Relaxed structures: CuGa2 with Sb on 3 of 14 Ga sites

The cell and atoms relaxed within their starting symmetry. The learned potential PET-MAD chose the sites of any additives.

The crystal (Cu7Ga11Sb3), relaxed in r2SCAN:
21
Lattice="6.7371 0.0789 0.1966 1.4392 6.9846 0.0192 2.9461 2.1432 7.7548" pbc="T T T"
Cu 0.329 0.081 0.266
Sb 4.837 1.648 0.54
Sb 7.305 4.738 0.894
Cu 5.03 6.203 0.898
Ga 2.102 1.162 1.567
Ga 4.719 3.929 2.059
Cu 2.828 5.608 2.203
Ga 2.227 3.195 3.008
Ga 7.898 7.466 3.053
Cu 7.231 5.017 3.644
Sb 5.109 6.696 3.734
Ga 6.18 2.705 4.141
Cu 4.183 4.16 4.537
Ga 9.094 5.969 5.086
Ga 3.348 1.857 5.409
Cu 8.227 3.604 5.586
Ga 6.311 5.162 6.063
Ga 8.855 8.203 6.17
Cu 5.469 2.787 6.64
Ga 3.694 4.528 6.962
Ga 6.247 7.348 7.245
